Relaxed structures: P42/mnm MgF2(100) on R3c BiAlO3(11-20)

3 cells of MgF2(100) on 1 of BiAlO3(11-20), with [011] along [1-10-1]; the film is strained by +2.1% and −3.8% in the plane and +1.6% along its normal. The learned potential PET-MAD placed the film on the substrate, for up to three pairs of terminations. DFT then relaxed up to 6 Å on each side of the interface, with the rest of the substrate held and the rest of the film rigid, and the same atoms of each slab alone.

The interface (14 Al, 14 Bi, 48 F, 24 Mg and 42 O atoms), relaxed in r2SCAN+rVV10:
142
Lattice="5.3878 0 0 0.0728 7.5934 0 0 0 50.4" pbc="T T F"
O 4.176 2.322 6.527
O 4.414 5.783 6.69
Bi 5.238 3.905 7.424
Bi 5.234 0.099 7.601
O 3.051 0.223 7.59
Al 3.12 2.039 7.989
Al 3.126 5.962 8.028
O 3.176 4.07 8.134
O 1.669 6.189 9.047
O 4.565 1.868 9.068
O 1.837 2.037 9.244
O 4.433 6.305 9.254
O 0.485 4.061 10.255
Al 0.309 2.127 10.464
Al 0.368 5.93 10.469
Bi 2.72 0.138 10.558
Bi 2.724 3.9 10.554
O 0.496 0.266 10.802
O 1.932 5.84 11.676
O 4.388 2.368 11.788
O 1.702 2.361 11.874
O 4.619 5.865 11.983
O 3.153 0.262 12.958
Bi 0.063 0.044 13.172
Al 3.023 2.116 13.172
Bi 0.099 3.841 13.172
Al 3.06 5.913 13.172
O 3.189 4.058 13.386
O 4.582 2.068 14.361
O 1.712 6.168 14.445
O 4.406 6.168 14.575
O 1.888 2.068 14.659
O 0.495 4.058 15.634
Bi 2.757 0.044 15.848
Al 0.329 2.116 15.848
Bi 2.793 3.841 15.848
Al 0.366 5.913 15.848
O 0.459 0.262 16.062
O 1.925 5.865 17.036
O 4.37 2.372 17.121
O 1.676 2.372 17.25
O 4.619 5.865 17.335
O 3.153 0.262 18.309
Bi 0.063 0.044 18.523
Al 3.023 2.116 18.523
Bi 0.099 3.841 18.523
Al 3.06 5.913 18.523
O 3.189 4.058 18.737
O 4.596 2.069 19.699
O 1.713 6.148 19.802
O 4.423 6.162 19.918
O 1.901 2.08 20.034
O 0.512 4.057 20.993
Bi 2.748 0.066 21.225
Al 0.34 2.114 21.182
Bi 2.803 3.886 21.167
Al 0.366 5.932 21.204
O 0.471 0.274 21.422
O 4.381 2.45 22.432
O 1.921 5.818 22.414
O 1.721 2.425 22.682
O 4.581 5.798 22.67
O 3.17 0.31 23.506
Bi 0.158 3.88 23.712
Al 3.127 2.177 23.933
Al 3.085 5.888 23.869
Bi 5.327 0.09 23.979
O 3.277 4.068 24.317
O 4.721 1.976 24.958
F 1.7 6.242 25.045
O 4.162 6.424 25.345
F 2.09 1.67 25.445
F 0.573 4.117 26.029
Mg 2.609 7.323 26.449
Mg 0.465 2.267 26.617
Mg 4.216 4.828 26.562
F 0.791 0.416 27.269
F 2.626 5.574 27.445
F 4.233 3.067 27.468
F 3.504 0.53 27.925
F 1.596 2.927 28.097
F 5.249 5.566 28.067
Mg 3.271 2.276 28.927
Mg 1.511 4.795 28.863
Mg 5.178 7.343 28.869
F 4.95 1.534 29.74
F 3.129 4.064 29.795
F 1.41 6.611 29.751
F 2.244 1.519 30.375
F 0.458 4.067 30.357
F 4.091 6.616 30.35
Mg 0.605 2.276 31.239
Mg 4.221 4.808 31.239
Mg 2.449 7.339 31.239
F 0.757 0.5 32.127
F 4.373 3.032 32.127
F 2.601 5.563 32.127
F 3.451 0.498 32.68
F 1.68 3.029 32.68
F 5.296 5.56 32.68
Mg 3.3 2.275 33.567
Mg 1.528 4.806 33.567
Mg 5.144 7.337 33.567
F 4.919 1.52 34.456
F 3.147 4.051 34.456
F 1.376 6.582 34.456
F 2.225 1.522 35.008
F 0.453 4.053 35.008
F 4.069 6.584 35.008
Mg 0.605 2.276 35.897
Mg 4.221 4.808 35.897
Mg 2.449 7.339 35.897
F 0.757 0.5 36.784
F 4.373 3.032 36.784
F 2.601 5.563 36.784
F 3.451 0.498 37.337
F 1.68 3.029 37.337
F 5.296 5.56 37.337
Mg 3.3 2.275 38.225
Mg 1.528 4.806 38.225
Mg 5.144 7.337 38.225
F 4.941 1.538 39.096
F 3.169 4.069 39.096
F 1.397 6.601 39.096
F 2.249 1.541 39.707
F 0.477 4.072 39.707
F 4.094 6.603 39.707
Mg 0.604 2.275 40.571
Mg 4.22 4.806 40.571
Mg 2.449 7.337 40.571
F 0.706 0.461 41.415
F 4.322 2.992 41.415
F 2.55 5.524 41.415
F 3.358 0.431 42.119
F 1.587 2.962 42.119
F 5.203 5.494 42.119
Mg 3.348 2.311 42.946
Mg 1.576 4.842 42.946
Mg 5.193 7.373 42.946
F 4.753 1.409 43.89
F 2.981 3.941 43.89
F 1.21 6.472 43.89

The strained slab of P42/mnm MgF2(100) alone (48 F and 24 Mg atoms), relaxed in r2SCAN+rVV10:
72
Lattice="5.3878 0 0 0.0728 7.5934 0 0 0 32" pbc="T T F"
F 2.068 1.415 6.858
F 0.297 3.946 6.858
F 3.913 6.477 6.858
Mg 0.654 2.311 7.785
Mg 4.27 4.842 7.785
Mg 2.499 7.373 7.785
F 0.664 0.432 8.615
F 4.28 2.962 8.614
F 2.508 5.494 8.614
F 3.4 0.461 9.314
F 1.628 2.992 9.314
F 5.244 5.523 9.314
Mg 3.295 2.273 10.156
Mg 1.523 4.804 10.156
Mg 5.139 7.335 10.156
F 4.94 1.539 11.025
F 3.168 4.07 11.025
F 1.396 6.601 11.025
F 2.246 1.538 11.637
F 0.474 4.069 11.636
F 4.09 6.601 11.637
Mg 0.606 2.276 12.508
Mg 4.222 4.807 12.508
Mg 2.45 7.338 12.508
F 0.758 0.5 13.396
F 4.374 3.031 13.396
F 2.602 5.562 13.396
F 3.452 0.497 13.949
F 1.681 3.029 13.949
F 5.297 5.56 13.949
Mg 3.301 2.274 14.836
Mg 1.529 4.805 14.836
Mg 5.146 7.336 14.836
F 4.92 1.519 15.725
F 3.148 4.05 15.725
F 1.377 6.581 15.725
F 2.226 1.522 16.277
F 0.454 4.053 16.277
F 4.071 6.584 16.277
Mg 0.606 2.276 17.166
Mg 4.222 4.807 17.166
Mg 2.45 7.338 17.166
F 0.758 0.5 18.053
F 4.374 3.031 18.053
F 2.602 5.562 18.053
F 3.452 0.497 18.607
F 1.681 3.029 18.607
F 5.297 5.56 18.607
Mg 3.301 2.274 19.494
Mg 1.529 4.805 19.494
Mg 5.146 7.336 19.494
F 4.942 1.538 20.365
F 3.17 4.069 20.365
F 1.398 6.6 20.365
F 2.25 1.54 20.976
F 0.479 4.071 20.976
F 4.095 6.602 20.976
Mg 0.605 2.275 21.84
Mg 4.221 4.806 21.84
Mg 2.45 7.337 21.84
F 0.707 0.461 22.685
F 4.323 2.992 22.685
F 2.551 5.523 22.685
F 3.36 0.431 23.389
F 1.588 2.962 23.389
F 5.204 5.493 23.389
Mg 3.349 2.31 24.215
Mg 1.578 4.841 24.215
Mg 5.194 7.372 24.215
F 4.754 1.409 25.159
F 2.982 3.94 25.159
F 1.211 6.471 25.159

The interface (14 Al, 14 Bi, 48 F, 24 Mg and 42 O atoms), relaxed in r2SCAN+rVV10:
142
Lattice="5.3878 0 0 0.0728 7.5934 0 0 0 50.4" pbc="T T F"
O 2.088 2.393 6.509
O 1.519 5.845 6.69
Bi 0.89 3.89 7.298
O 3.318 0.109 7.364
Bi 0.171 0.002 7.747
Al 3.016 1.836 7.895
Al 2.897 6.042 7.945
O 2.832 4.226 8.21
O 4.528 1.928 8.889
O 4.516 6.167 9.012
O 1.698 6.447 9.218
O 1.822 1.906 9.263
O 0.555 4.067 10.207
Al 0.255 2.152 10.379
Bi 2.764 3.925 10.511
Al 0.34 5.932 10.463
Bi 2.682 0.223 10.647
O 0.401 0.295 10.814
O 1.914 5.855 11.702
O 4.4 2.397 11.755
O 1.726 2.326 11.854
O 4.619 5.865 11.981
O 3.153 0.262 12.956
Bi 0.063 0.044 13.17
Al 3.023 2.116 13.17
Bi 0.099 3.841 13.17
Al 3.06 5.913 13.17
O 3.189 4.058 13.383
O 4.582 2.068 14.358
O 1.712 6.168 14.443
O 4.406 6.168 14.572
O 1.888 2.068 14.657
O 0.495 4.058 15.631
Bi 2.757 0.044 15.845
Al 0.329 2.116 15.845
Bi 2.793 3.841 15.845
Al 0.366 5.913 15.845
O 0.459 0.262 16.059
O 1.925 5.865 17.034
O 4.37 2.372 17.118
O 1.676 2.372 17.248
O 4.619 5.865 17.332
O 3.153 0.262 18.307
Bi 0.063 0.044 18.521
Al 3.023 2.116 18.521
Bi 0.099 3.841 18.521
Al 3.06 5.913 18.521
O 3.189 4.058 18.735
O 4.579 2.05 19.719
O 1.716 6.157 19.792
O 4.423 6.175 19.928
O 1.877 2.066 20.002
O 0.463 4.064 20.977
Bi 2.776 0.09 21.163
Al 0.32 2.123 21.21
Bi 2.767 3.903 21.168
Al 0.352 5.956 21.226
O 0.513 0.266 21.448
O 1.892 5.743 22.365
O 4.378 2.402 22.517
O 1.689 2.437 22.593
O 4.559 5.814 22.732
O 2.858 0.243 23.484
Bi 0.079 4.083 23.705
Al 3.048 2.184 23.852
Al 2.981 5.918 23.909
Bi 0.705 0.344 24.014
O 3.24 4.075 24.257
O 1.459 6.157 24.99
F 4.431 1.819 25.08
O 1.962 1.745 25.32
F 4.067 6.501 25.44
F 0.144 4.001 26.049
Mg 3.495 0.776 26.462
Mg 1.869 3.265 26.597
Mg 0.284 5.852 26.621
F 5.253 0.098 27.301
F 3.472 2.528 27.468
F 1.884 5.028 27.486
F 2.599 7.577 27.938
F 0.85 2.533 28.089
F 4.524 5.184 28.107
Mg 0.927 0.758 28.897
Mg 4.592 3.314 28.88
Mg 2.848 5.833 28.938
F 4.698 1.5 29.775
F 2.982 4.047 29.814
F 1.169 6.569 29.763
F 2.019 1.491 30.368
F 0.264 4.04 30.375
F 3.871 6.59 30.389
Mg 3.661 0.768 31.258
Mg 1.889 3.299 31.258
Mg 0.118 5.83 31.258
F 5.281 0.013 32.146
F 3.509 2.544 32.146
F 1.738 5.075 32.146
F 2.586 0.015 32.699
F 0.814 2.546 32.699
F 4.43 5.077 32.699
Mg 0.966 0.769 33.586
Mg 4.582 3.301 33.586
Mg 2.81 5.832 33.586
F 4.735 1.524 34.475
F 2.963 4.056 34.475
F 1.191 6.587 34.475
F 2.041 1.522 35.027
F 0.269 4.053 35.027
F 3.885 6.584 35.027
Mg 3.661 0.768 35.916
Mg 1.889 3.299 35.916
Mg 0.118 5.83 35.916
F 5.281 0.013 36.803
F 3.509 2.544 36.803
F 1.738 5.075 36.803
F 2.586 0.015 37.357
F 0.814 2.546 37.357
F 4.43 5.077 37.357
Mg 0.966 0.769 38.244
Mg 4.582 3.301 38.244
Mg 2.81 5.832 38.244
F 4.713 1.506 39.115
F 2.941 4.037 39.115
F 1.17 6.568 39.115
F 2.017 1.504 39.726
F 0.245 4.035 39.726
F 3.861 6.566 39.726
Mg 3.662 0.769 40.59
Mg 1.89 3.3 40.59
Mg 0.118 5.831 40.59
F 5.332 0.052 41.434
F 3.56 2.583 41.434
F 1.788 5.114 41.434
F 2.679 0.082 42.138
F 0.907 2.613 42.138
F 4.523 5.144 42.138
Mg 0.918 0.733 42.965
Mg 4.534 3.264 42.965
Mg 2.762 5.796 42.965
F 4.901 1.635 43.909
F 3.129 4.166 43.909
F 1.357 6.697 43.909

The interface (14 Al, 14 Bi, 48 F, 24 Mg and 42 O atoms), relaxed in r2SCAN+rVV10:
142
Lattice="5.3878 0 0 0.0728 7.5934 0 0 0 50.4" pbc="T T F"
O 4.513 5.861 6.567
O 1.227 2.212 6.722
O 3.182 0.384 7.439
Bi 5.332 0.047 7.468
Bi 0.197 3.829 7.687
Al 2.711 2.104 7.761
O 3.005 3.985 7.782
Al 3.206 5.832 7.807
O 4.566 2.132 8.801
O 1.723 6.189 8.847
O 4.385 6.183 9.165
O 1.884 2.035 9.348
O 0.515 4.073 10.114
Bi 2.764 0.033 10.361
Al 0.294 2.102 10.352
Bi 2.787 3.825 10.432
Al 0.363 5.932 10.363
O 0.445 0.254 10.611
O 1.926 5.852 11.542
O 4.35 2.374 11.63
O 1.647 2.416 11.828
O 4.619 5.865 11.867
O 3.153 0.262 12.842
Bi 0.063 0.044 13.056
Al 3.023 2.116 13.056
Bi 0.099 3.841 13.056
Al 3.06 5.913 13.056
O 3.189 4.058 13.27
O 4.582 2.068 14.245
O 1.712 6.168 14.329
O 1.888 2.068 14.543
O 4.406 6.168 14.458
O 0.495 4.058 15.517
Bi 2.757 0.044 15.731
Al 0.329 2.116 15.731
Bi 2.793 3.841 15.731
Al 0.366 5.913 15.731
O 0.459 0.262 15.945
O 1.925 5.865 16.92
O 4.37 2.372 17.005
O 1.676 2.372 17.134
O 4.619 5.865 17.218
O 3.153 0.262 18.193
Bi 0.063 0.044 18.407
Al 3.023 2.116 18.407
Bi 0.099 3.841 18.407
Al 3.06 5.913 18.407
O 3.189 4.058 18.621
O 4.581 2.067 19.598
O 1.685 6.179 19.646
O 4.395 6.166 19.84
O 1.884 2.078 19.902
O 0.483 4.059 20.836
Bi 2.771 0.052 21.036
Al 0.324 2.162 21.097
Bi 2.799 3.846 21.059
Al 0.362 5.892 21.104
O 0.469 0.282 21.298
O 1.949 5.817 22.19
O 4.332 2.476 22.339
O 1.703 2.432 22.552
O 4.648 5.858 22.698
O 3.078 0.229 23.413
Bi 0.248 0.097 23.692
Al 3.103 2.011 23.717
Al 2.94 5.983 23.74
Bi 5.423 3.857 23.907
O 3.286 4.277 24.392
O 4.596 1.962 24.827
O 1.54 6.284 24.826
F 2.099 2.039 25.259
F 4.446 6.862 25.621
F 0.574 4.201 26.107
Mg 2.483 3.692 26.374
Mg 4.279 1.104 26.562
Mg 0.736 6.121 26.592
F 0.547 0.383 27.316
F 4.004 2.881 27.364
F 2.424 5.403 27.37
F 3.18 0.348 27.955
F 1.463 2.864 27.989
F 5.065 5.501 28.098
Mg 5.183 3.632 28.803
Mg 1.561 1.112 28.855
Mg 3.388 6.147 28.89
F 5.277 1.824 29.689
F 3.544 4.351 29.739
F 1.743 6.903 29.714
F 2.601 1.823 30.337
F 0.844 4.361 30.312
F 4.436 6.905 30.345
Mg 4.243 1.095 31.202
Mg 2.471 3.626 31.202
Mg 0.7 6.157 31.202
F 0.475 0.34 32.09
F 4.091 2.871 32.09
F 2.32 5.402 32.09
F 3.168 0.342 32.643
F 1.396 2.873 32.643
F 5.012 5.404 32.643
Mg 1.548 1.097 33.53
Mg 5.164 3.628 33.53
Mg 3.392 6.159 33.53
F 5.316 1.852 34.419
F 3.545 4.383 34.419
F 1.773 6.914 34.419
F 2.623 1.849 34.971
F 0.851 4.38 34.971
F 4.467 6.912 34.971
Mg 4.243 1.095 35.86
Mg 2.471 3.626 35.86
Mg 0.7 6.157 35.86
F 0.475 0.34 36.747
F 4.091 2.871 36.747
F 2.32 5.402 36.747
F 3.168 0.342 37.301
F 1.396 2.873 37.301
F 5.012 5.404 37.301
Mg 1.548 1.097 38.188
Mg 5.164 3.628 38.188
Mg 3.392 6.159 38.188
F 5.295 1.833 39.059
F 3.523 4.364 39.059
F 1.752 6.895 39.059
F 2.599 1.831 39.67
F 0.827 4.362 39.67
F 4.443 6.893 39.67
Mg 4.244 1.096 40.534
Mg 2.472 3.627 40.534
Mg 0.7 6.159 40.534
F 0.526 0.379 41.378
F 4.142 2.91 41.378
F 2.37 5.441 41.378
F 3.261 0.409 42.082
F 1.489 2.94 42.082
F 5.105 5.471 42.082
Mg 1.5 1.061 42.909
Mg 5.116 3.592 42.909
Mg 3.344 6.123 42.909
F 0.095 1.962 43.853
F 3.711 4.493 43.853
F 1.939 7.024 43.853
